Relaxed structures from a DFT study of gaseous IrCl2Br2; name: dibromodichloroiridium

They can include metastable forms and fragments. An ion may have rearranged or come apart. Learned potentials proposed many of the starting structures.

The neutral form of IrCl2Br2 (2 Br, 2 Cl and 1 Ir atoms, doublet), relaxed in ωB97X-D3(BJ):
5
pbc="F F F"
Ir 0.269 0.006 -0.182
Cl 0.576 -2.063 -0.931
Cl 1.02 2.096 -0.152
Br 0.065 -0.4 2.09
Br -1.929 0.361 -0.825

The cation of IrCl2Br2 (2 Br, 2 Cl and 1 Ir atoms, charge +1, singlet), relaxed in ωB97X-D3(BJ):
5
pbc="F F F"
Ir -0.031 0.017 0.101
Cl -0.225 -1.589 1.508
Cl -0.447 1.97 0.878
Br 2.072 -0.013 -0.785
Br -1.37 -0.385 -1.702

The anion of IrCl2Br2 (2 Br, 2 Cl and 1 Ir atoms, charge -1, triplet), relaxed in ωB97X-D3(BJ):
5
pbc="F F F"
Ir 0.002 0 -0.001
Cl -0.223 -2.221 -0.429
Cl 0.217 2.221 0.432
Br 1.241 -0.51 1.996
Br -1.237 0.51 -1.999
